Relaxed crystal structures

CaV7O8 (Fm-3m), relaxed in r2SCAN+U:
{"group": "Fm-3m", "cell": {"a": 8.754}, "sites": [["Ca", "4a", 0, 0, 0], ["V", "4b", 0.5, 0.5, 0.5], ["V", "24d", 0, 0.25, 0.25], ["O", "8c", 0.25, 0.25, 0.25], ["O", "24e", 0.2583, 0, 0]]}

CaV3O4 (Cmmm), relaxed in r2SCAN+U:
{"group": "Cmmm", "cell": {"a": 8.852, "b": 6.238, "c": 3.144}, "sites": [["Ca", "2a", 0, 0, 0], ["V", "2b", 0.5, 0, 0], ["V", "4f", 0.25, 0.25, 0.5], ["O", "4g", 0.2586, 0, 0], ["O", "4j", 0, 0.2656, 0.5]]}

CaV7O8 (C2/m), relaxed in r2SCAN+U:
{"group": "C2/m", "cell": {"a": 8.758, "b": 8.755, "c": 8.755, "beta": 89.93}, "sites": [["Ca", "4i", 0.1298, 0, 0.1268], ["V", "4i", 0.629, 0, 0.1239], ["V", "8j", 0.3799, 0.2505, 0.1267], ["V", "4i", 0.3748, 0, 0.375], ["V", "4i", 0.8747, 0, 0.3767], ["V", "8j", 0.1257, 0.2523, 0.3767], ["O", "4i", 0.3884, 0, 0.1269], ["O", "4i", 0.8696, 0, 0.135], ["O", "8j", 0.1293, 0.2587, 0.1249], ["O", "4i", 0.1256, 0, 0.3843], ["O", "4i", 0.624, 0, 0.3763], ["O", "8j", 0.376, 0.2493, 0.3751]]}

CaV3O4 (Pmma), relaxed in r2SCAN+U:
{"group": "Pmma", "cell": {"a": 4.449, "b": 4.441, "c": 8.861}, "sites": [["Ca", "2e", 0.25, 0, 0.1287], ["V", "2f", 0.25, 0.5, 0.8711], ["V", "2e", 0.25, 0, 0.622], ["V", "2f", 0.25, 0.5, 0.3772], ["O", "2e", 0.25, 0, 0.8637], ["O", "2f", 0.25, 0.5, 0.1245], ["O", "2e", 0.25, 0, 0.3855], ["O", "2f", 0.25, 0.5, 0.6237]]}

Ca3V17O20 (C2/m), relaxed in r2SCAN+U:
{"group": "C2/m", "cell": {"a": 8.776, "b": 8.775, "c": 11.187, "beta": 101.4}, "sites": [["Ca", "2a", 0, 0, 0], ["Ca", "4i", 0.6025, 0, 0.3994], ["V", "2b", 0, 0.5, 0], ["V", "4e", 0.25, 0.25, 0], ["V", "4i", 0.3001, 0, 0.1981], ["V", "4i", 0.8, 0, 0.199], ["V", "8j", 0.0503, 0.2499, 0.1999], ["V", "4i", 0.0989, 0, 0.4003], ["V", "8j", 0.3501, 0.2505, 0.3987], ["O", "4i", 0.2579, 0, -0.001], ["O", "4g", 0, 0.2587, 0], ["O", "4i", 0.0518, 0, 0.2071], ["O", "4i", 0.5489, 0, 0.1933], ["O", "8j", 0.3002, 0.2503, 0.1994], ["O", "4i", 0.3404, 0, 0.3913], ["O", "4i", 0.8583, 0, 0.3975], ["O", "8j", 0.6004, 0.2589, 0.4005]]}

Ca3V17O20 (R-3m), relaxed in r2SCAN+U:
{"group": "R-3m", "cell": {"a": 6.359, "c": 36.005}, "sites": [["Ca", "9e", 0.5, 0, 0], ["V", "3a", 0, 0, 0], ["V", "6c", 0, 0, 0.404], ["V", "18h", 0.8343, 0.1657, 0.0708], ["V", "6c", 0, 0, 0.1991], ["V", "18h", 0.1666, 0.8334, 0.1346], ["O", "6c", 0, 0, 0.2943], ["O", "18h", 0.1607, 0.8393, 0.0377], ["O", "6c", 0, 0, 0.103], ["O", "18h", 0.4987, 0.5013, 0.1024], ["O", "3b", 0, 0, 0.5], ["O", "9d", 0.5, 0, 0.5]]}

Ca3V17O20 (R-3m), relaxed in r2SCAN+U:
{"group": "R-3m", "cell": {"a": 3.186, "c": 143.439}, "sites": [["Ca", "3a", 0, 0, 0], ["Ca", "6c", 0, 0, 0.2972], ["V", "6c", 0, 0, 0.3514], ["V", "6c", 0, 0, 0.0542], ["V", "6c", 0, 0, 0.4035], ["V", "6c", 0, 0, 0.2471], ["V", "6c", 0, 0, 0.1023], ["V", "6c", 0, 0, 0.4517], ["V", "6c", 0, 0, 0.1988], ["V", "6c", 0, 0, 0.1506], ["V", "3b", 0, 0, 0.5], ["O", "6c", 0, 0, 0.3234], ["O", "6c", 0, 0, 0.0262], ["O", "6c", 0, 0, 0.3793], ["O", "6c", 0, 0, 0.2712], ["O", "6c", 0, 0, 0.0782], ["O", "6c", 0, 0, 0.4276], ["O", "6c", 0, 0, 0.223], ["O", "6c", 0, 0, 0.1265], ["O", "6c", 0, 0, 0.4759], ["O", "6c", 0, 0, 0.1747]]}
